Relaxed crystal structures

CsFe2O4 (Cm), relaxed in r2SCAN+U:
{"group": "Cm", "cell": {"a": 11.285, "b": 8.981, "c": 5.779, "beta": 119.43}, "sites": [["Cs", "2a", 0, 0, 0], ["Cs", "2a", 0.4389, 0, 0.9739], ["Fe", "4b", 0.1331, 0.3045, 0.6628], ["Fe", "4b", 0.2978, 0.3022, 0.3247], ["O", "2a", 0.6722, 0, 0.6857], ["O", "2a", 0.8267, 0, 0.3205], ["O", "4b", 0.1609, 0.2463, 0.3938], ["O", "4b", 0.2483, 0.231, 0.9931], ["O", "4b", 0.4576, 0.2315, 0.5867]]}
